Relaxed structures: P-3m1 CaCd2P2(0001) on F-43m InP(111)A

4 cells of CaCd2P2(0001) on 4 of InP(111)A, with [2-1-10] along [10-1]; the film is strained by −2.7% and −2.7% in the plane and +1.9% along its normal. The learned potential PET-MAD placed the film on the substrate, for up to three pairs of terminations. DFT then relaxed up to 6 Å on each side of the interface, with the rest of the substrate held and the rest of the film rigid, and the same atoms of each slab alone.

The interface (16 Ca, 32 Cd, 28 In and 60 P atoms), relaxed in r2SCAN+rVV10:
136
Lattice="8.3241 0 0 4.162 7.2089 0 0 0 64" pbc="T T F"
In 2.091 1.187 6.646
P 10.403 6.005 7.725
P 4.055 2.339 7.941
P 8.444 2.329 7.933
P 6.247 6.134 7.946
In 6.249 3.601 8.458
In 10.407 3.769 8.868
In 8.472 7.127 8.873
In 12.339 7.119 8.869
P 6.243 3.603 11.153
P 2.084 3.61 11.398
P 4.159 7.205 11.397
P 8.328 7.207 11.399
In 2.081 1.202 12.166
In 6.243 1.202 12.166
In 4.162 4.806 12.166
In 8.324 4.806 12.166
P 2.081 1.202 14.715
P 6.243 1.202 14.715
P 4.162 4.806 14.715
P 8.324 4.806 14.715
In 4.162 2.403 15.565
In 8.324 2.403 15.565
In 6.243 6.007 15.565
In 10.405 6.007 15.565
P 4.162 2.403 18.113
P 8.324 2.403 18.113
P 6.243 6.007 18.113
P 10.405 6.007 18.113
In 0 0 18.963
In 4.162 0 18.963
In 2.081 3.604 18.963
In 6.243 3.604 18.963
P 0 0 21.512
P 4.162 0 21.512
P 2.081 3.604 21.512
P 6.243 3.604 21.512
In 2.081 1.202 22.361
In 6.243 1.202 22.361
In 4.162 4.806 22.361
In 8.324 4.806 22.361
P 2.082 1.185 24.914
P 6.249 1.204 24.906
P 4.187 4.826 24.915
P 8.318 4.817 24.907
In 4.159 2.412 25.711
In 8.331 2.413 25.735
In 10.408 6.003 25.737
In 6.257 6.008 25.843
P 4.155 2.421 28.27
P 8.339 2.362 28.273
P 10.461 6.031 28.276
P 6.271 6.006 28.404
In 10.363 3.638 29.019
In 4.251 0.021 29.098
In 6.279 3.539 29.099
Cd 8.305 0.022 29.199
Cd 2.012 1.109 31.344
Cd 4.198 4.93 31.339
Cd 8.165 4.918 31.433
P 4.3 0.164 31.736
P 6.176 3.461 31.738
P 10.354 3.642 31.726
P 8.133 0.122 31.888
Ca 4.16 2.416 33.53
Ca 8.199 2.402 33.545
Ca 6.153 6.069 33.618
Ca 10.356 6.127 33.554
P 6.173 1.247 35.309
P 2.017 1.254 35.267
P 4.09 4.843 35.267
P 8.26 4.848 35.25
Cd 4.098 0.046 36.164
Cd 8.26 0.046 36.164
Cd 6.179 3.651 36.164
Cd 10.341 3.651 36.164
Cd 2.017 1.248 38.088
Cd 6.179 1.248 38.088
Cd 4.098 4.853 38.088
Cd 8.26 4.853 38.088
P 4.098 0.047 38.993
P 8.26 0.047 38.993
P 6.179 3.651 38.993
P 10.341 3.651 38.993
Ca 4.098 2.449 40.7
Ca 8.26 2.449 40.7
Ca 6.179 6.054 40.7
Ca 10.341 6.054 40.7
P 2.017 1.248 42.407
P 6.179 1.248 42.407
P 4.098 4.852 42.407
P 8.26 4.852 42.407
Cd 4.098 0.046 43.311
Cd 8.26 0.046 43.311
Cd 6.179 3.651 43.311
Cd 10.341 3.651 43.311
Cd 2.017 1.248 45.235
Cd 6.179 1.248 45.235
Cd 4.098 4.853 45.235
Cd 8.26 4.853 45.235
P 4.098 0.047 46.14
P 8.26 0.047 46.14
P 6.179 3.651 46.14
P 10.341 3.651 46.14
Ca 4.098 2.449 47.846
Ca 8.26 2.449 47.846
Ca 6.179 6.054 47.846
Ca 10.341 6.054 47.846
P 2.017 1.248 49.553
P 6.179 1.248 49.553
P 4.098 4.852 49.553
P 8.26 4.852 49.553
Cd 4.098 0.046 50.457
Cd 8.26 0.046 50.457
Cd 6.179 3.651 50.457
Cd 10.341 3.651 50.457
Cd 2.017 1.248 52.382
Cd 6.179 1.248 52.382
Cd 4.098 4.853 52.382
Cd 8.26 4.853 52.382
P 4.098 0.047 53.265
P 8.26 0.047 53.265
P 6.179 3.651 53.265
P 10.341 3.651 53.265
Ca 4.098 2.45 54.953
Ca 8.26 2.45 54.953
Ca 6.179 6.055 54.953
Ca 10.341 6.055 54.953
P 2.014 1.249 56.751
P 6.176 1.249 56.751
P 4.095 4.854 56.751
P 8.257 4.854 56.751
Cd 4.096 0.048 57.379
Cd 8.258 0.048 57.379
Cd 6.177 3.652 57.379
Cd 10.339 3.652 57.379

The strained slab of P-3m1 CaCd2P2(0001) alone (16 Ca, 32 Cd and 32 P atoms), relaxed in r2SCAN+rVV10:
80
Lattice="8.3241 0 0 4.162 7.2089 0 0 0 40.32" pbc="T T F"
Cd 2.025 1.249 7.024
Cd 6.187 1.249 7.024
Cd 4.106 4.854 7.024
Cd 8.268 4.854 7.024
P 4.109 0.05 7.674
P 8.271 0.05 7.674
P 6.191 3.654 7.674
P 10.353 3.654 7.674
Ca 4.105 2.45 9.457
Ca 8.267 2.45 9.457
Ca 6.186 6.054 9.457
Ca 10.348 6.054 9.457
P 2.02 1.246 11.161
P 6.182 1.246 11.161
P 4.101 4.851 11.161
P 8.263 4.851 11.161
Cd 4.104 0.047 12.052
Cd 8.267 0.047 12.052
Cd 6.186 3.652 12.052
Cd 10.348 3.652 12.052
Cd 2.024 1.249 13.976
Cd 6.186 1.249 13.976
Cd 4.105 4.854 13.976
Cd 8.267 4.854 13.976
P 4.104 0.048 14.881
P 8.267 0.048 14.881
P 6.185 3.652 14.881
P 10.348 3.652 14.881
Ca 4.104 2.45 16.587
Ca 8.266 2.45 16.587
Ca 6.185 6.054 16.587
Ca 10.348 6.054 16.587
P 2.023 1.248 18.294
P 6.186 1.248 18.294
P 4.104 4.853 18.294
P 8.267 4.853 18.294
Cd 4.104 0.047 19.198
Cd 8.267 0.047 19.198
Cd 6.186 3.652 19.198
Cd 10.348 3.652 19.198
Cd 2.024 1.249 21.123
Cd 6.186 1.249 21.123
Cd 4.105 4.854 21.123
Cd 8.267 4.854 21.123
P 4.104 0.048 22.027
P 8.267 0.048 22.027
P 6.185 3.652 22.027
P 10.348 3.652 22.027
Ca 4.104 2.45 23.734
Ca 8.266 2.45 23.734
Ca 6.185 6.054 23.734
Ca 10.348 6.054 23.734
P 2.023 1.248 25.441
P 6.186 1.248 25.441
P 4.104 4.853 25.441
P 8.267 4.853 25.441
Cd 4.104 0.047 26.345
Cd 8.267 0.047 26.345
Cd 6.186 3.652 26.345
Cd 10.348 3.652 26.345
Cd 2.024 1.249 28.27
Cd 6.186 1.249 28.27
Cd 4.105 4.854 28.27
Cd 8.267 4.854 28.27
P 4.104 0.048 29.152
P 8.267 0.048 29.152
P 6.186 3.652 29.152
P 10.348 3.652 29.152
Ca 4.104 2.451 30.84
Ca 8.266 2.451 30.84
Ca 6.185 6.056 30.84
Ca 10.347 6.056 30.84
P 2.02 1.25 32.639
P 6.183 1.25 32.639
P 4.101 4.855 32.639
P 8.264 4.855 32.639
Cd 4.102 0.049 33.267
Cd 8.264 0.049 33.267
Cd 6.183 3.653 33.267
Cd 10.345 3.653 33.267

The interface (16 Ca, 32 Cd, 28 In and 60 P atoms), relaxed in r2SCAN+rVV10:
136
Lattice="8.3241 0 0 4.162 7.2089 0 0 0 64" pbc="T T F"
P 4.209 2.432 6.562
P 8.28 2.431 6.559
P 6.242 5.951 6.559
In 6.245 3.604 7.635
In 0.385 0.223 7.66
In 3.786 0.215 7.653
In 2.081 3.165 7.659
P 6.245 3.603 10.197
P 10.407 3.626 10.169
P 8.344 7.197 10.168
P 12.468 7.197 10.17
In 2.082 1.201 11.035
In 6.243 1.217 11.02
In 4.178 4.798 11.02
In 8.311 4.798 11.02
P 2.081 1.202 13.576
P 6.243 1.202 13.576
P 4.162 4.806 13.576
P 8.324 4.806 13.576
In 4.162 2.403 14.425
In 8.324 2.403 14.425
In 6.243 6.007 14.425
In 10.405 6.007 14.425
P 4.162 2.403 16.974
P 8.324 2.403 16.974
P 6.243 6.007 16.974
P 10.405 6.007 16.974
In 0 0 17.823
In 4.162 0 17.823
In 2.081 3.604 17.823
In 6.243 3.604 17.823
P 0 0 20.372
P 4.162 0 20.372
P 2.081 3.604 20.372
P 6.243 3.604 20.372
In 2.081 1.202 21.222
In 6.243 1.202 21.222
In 4.162 4.806 21.222
In 8.324 4.806 21.222
P 2.081 1.202 23.77
P 6.243 1.202 23.77
P 4.162 4.806 23.77
P 8.324 4.806 23.77
In 8.325 2.403 24.484
In 4.159 2.408 24.658
In 6.228 5.999 24.672
In 10.407 6.003 24.659
P 8.331 2.411 26.968
P 4.136 2.319 27.231
P 6.184 5.978 27.244
P 10.313 6.037 27.232
In 10.369 3.591 27.949
In 8.255 0.063 27.989
In 6.259 3.521 27.989
In 8.23 7.162 28.301
P 7.866 2.155 29.988
Cd 10.017 3.403 30.908
Cd 7.804 6.931 30.953
Cd 5.541 3.356 31.08
Cd 11.899 6.756 31.076
P 5.724 5.731 31.887
P 3.576 2.093 31.983
P 9.824 5.688 31.985
P 7.735 2.086 32.15
Ca 5.585 0.845 33.701
Ca 1.554 0.853 33.683
Ca 3.572 4.489 33.701
Ca 7.739 4.559 33.684
P 5.646 3.279 35.404
P 9.797 3.277 35.402
P 7.719 6.883 35.428
P 11.885 6.89 35.404
Cd 3.563 2.081 36.301
Cd 7.725 2.081 36.301
Cd 5.644 5.685 36.301
Cd 9.806 5.685 36.301
Cd 5.644 3.283 38.225
Cd 9.806 3.283 38.225
Cd 7.725 6.887 38.225
Cd 11.887 6.887 38.225
P 3.563 2.081 39.13
P 7.725 2.081 39.13
P 5.644 5.685 39.13
P 9.806 5.685 39.13
Ca 1.482 0.879 40.836
Ca 5.644 0.879 40.836
Ca 3.563 4.483 40.836
Ca 7.725 4.483 40.836
P 5.644 3.282 42.544
P 9.806 3.282 42.544
P 7.725 6.886 42.544
P 11.887 6.886 42.544
Cd 3.563 2.081 43.448
Cd 7.725 2.081 43.448
Cd 5.644 5.685 43.448
Cd 9.806 5.685 43.448
Cd 5.644 3.283 45.372
Cd 9.806 3.283 45.372
Cd 7.725 6.887 45.372
Cd 11.887 6.887 45.372
P 3.563 2.081 46.277
P 7.725 2.081 46.277
P 5.644 5.685 46.277
P 9.806 5.685 46.277
Ca 1.482 0.879 47.983
Ca 5.644 0.879 47.983
Ca 3.563 4.483 47.983
Ca 7.725 4.483 47.983
P 5.644 3.282 49.69
P 9.806 3.282 49.69
P 7.725 6.886 49.69
P 11.887 6.886 49.69
Cd 3.563 2.081 50.594
Cd 7.725 2.081 50.594
Cd 5.644 5.685 50.594
Cd 9.806 5.685 50.594
Cd 5.644 3.283 52.519
Cd 9.806 3.283 52.519
Cd 7.725 6.887 52.519
Cd 11.887 6.887 52.519
P 3.563 2.081 53.402
P 7.725 2.081 53.402
P 5.644 5.686 53.402
P 9.806 5.686 53.402
Ca 1.482 0.88 55.09
Ca 5.644 0.88 55.09
Ca 3.562 4.484 55.09
Ca 7.725 4.484 55.09
P 5.641 3.284 56.888
P 9.803 3.284 56.888
P 7.722 6.888 56.888
P 11.884 6.888 56.888
Cd 3.561 2.082 57.516
Cd 7.723 2.082 57.516
Cd 5.642 5.686 57.516
Cd 9.804 5.686 57.516
